Relaxed crystal structures

K7Hg4TlTe4 (P-43m), relaxed in r2SCAN+rVV10:
{"group": "P-43m", "cell": {"a": 8.163}, "sites": [["Tl", "1a", 0, 0, 0], ["K", "1b", 0.5, 0.5, 0.5], ["K", "3c", 0, 0.5, 0.5], ["K", "3d", 0.5, 0, 0], ["Te", "4e", 0.2485, 0.2485, 0.2485], ["Hg", "4e", 0.7579, 0.7579, 0.7579]]}

Rb7Hg4TlTe4 (P-43m), relaxed in r2SCAN+rVV10:
{"group": "P-43m", "cell": {"a": 8.435}, "sites": [["Tl", "1a", 0, 0, 0], ["Rb", "1b", 0.5, 0.5, 0.5], ["Rb", "3c", 0, 0.5, 0.5], ["Rb", "3d", 0.5, 0, 0], ["Te", "4e", 0.2429, 0.2429, 0.2429], ["Hg", "4e", 0.7651, 0.7651, 0.7651]]}

K9Hg5TlTe5 (I-4), relaxed in r2SCAN+rVV10:
{"group": "I-4", "cell": {"a": 12.929, "c": 8.158}, "sites": [["Tl", "2a", 0, 0, 0], ["K", "2b", 0, 0, 0.5], ["K", "8g", 0.3012, 0.8976, -0.0034], ["K", "8g", 0.2993, 0.8996, 0.5018], ["Te", "8g", 0.1999, 0.098, 0.2471], ["Te", "2c", 0, 0.5, 0.25], ["Hg", "8g", 0.1919, 0.0963, 0.7609], ["Hg", "2d", 0, 0.5, 0.75]]}

KNaHgTe (F-43m), relaxed in r2SCAN+rVV10:
{"group": "F-43m", "cell": {"a": 7.893}, "sites": [["Te", "4a", 0, 0, 0], ["Hg", "4b", 0.5, 0.5, 0.5], ["K", "4c", 0.25, 0.25, 0.25], ["Na", "4d", 0.75, 0.75, 0.75]]}

K9Hg5TlTe5 (I-4), relaxed in r2SCAN:
{"group": "I-4", "cell": {"a": 13.087, "c": 8.26}, "sites": [["Tl", "2a", 0, 0, 0], ["K", "2b", 0, 0, 0.5], ["K", "8g", 0.3011, 0.8977, -0.0033], ["K", "8g", 0.2993, 0.8997, 0.5018], ["Te", "8g", 0.1997, 0.098, 0.2469], ["Te", "2c", 0, 0.5, 0.25], ["Hg", "8g", 0.1919, 0.0963, 0.761], ["Hg", "2d", 0, 0.5, 0.75]]}

K9Hg5TlTe5 (P1), relaxed in r2SCAN+rVV10:
{"group": "P1", "cell": {"a": 10.091, "b": 10.159, "c": 8.208, "alpha": 65.4, "beta": 65.64, "gamma": 79.54}, "sites": [["Hg", "1a", 0.99, 0.97, 0.995], ["K", "1a", 0.0155, 0.0408, 0.522], ["K", "1a", 0.214, 0.6486, 0.0975], ["K", "1a", 0.4339, 0.2499, 0.6962], ["K", "1a", 0.8089, 0.4468, 0.8842], ["K", "1a", 0.6125, 0.8447, 0.3122], ["K", "1a", 0.2174, 0.6413, 0.6031], ["K", "1a", 0.4132, 0.246, 0.2], ["K", "1a", 0.8202, 0.4394, 0.4034], ["K", "1a", 0.6112, 0.8468, 0.7983], ["Te", "1a", 0.3177, 0.9464, 0.1549], ["Te", "1a", 0.7187, 0.148, 0.3484], ["Te", "1a", 0.9039, 0.7201, 0.9519], ["Te", "1a", 0.1231, 0.3477, 0.5468], ["Te", "1a", 0.5125, 0.5454, 0.7519], ["Hg", "1a", 0.2993, 0.9661, 0.6788], ["Hg", "1a", 0.7316, 0.1372, 0.8726], ["Hg", "1a", 0.9249, 0.7691, 0.4274], ["Tl", "1a", 0.0744, 0.2126, 0.0278], ["Hg", "1a", 0.5184, 0.5465, 0.2465]]}

K9Hg5TlTe5 (P42/m), relaxed in r2SCAN+rVV10:
{"group": "P4_2/m", "cell": {"a": 12.905, "c": 8.194}, "sites": [["Tl", "2e", 0, 0, 0.25], ["K", "2f", 0.5, 0.5, 0.25], ["K", "8k", 0.2994, 0.9005, 0.2501], ["K", "8k", 0.8006, 0.3973, 0.2547], ["Te", "4j", 0.9008, 0.1981, 0], ["Te", "4j", 0.7016, 0.5972, 0], ["Te", "2d", 0, 0.5, 0.5], ["Hg", "4j", 0.1847, 0.0925, 0], ["Hg", "4j", 0.3994, 0.6998, 0], ["Hg", "2c", 0, 0.5, 0]]}
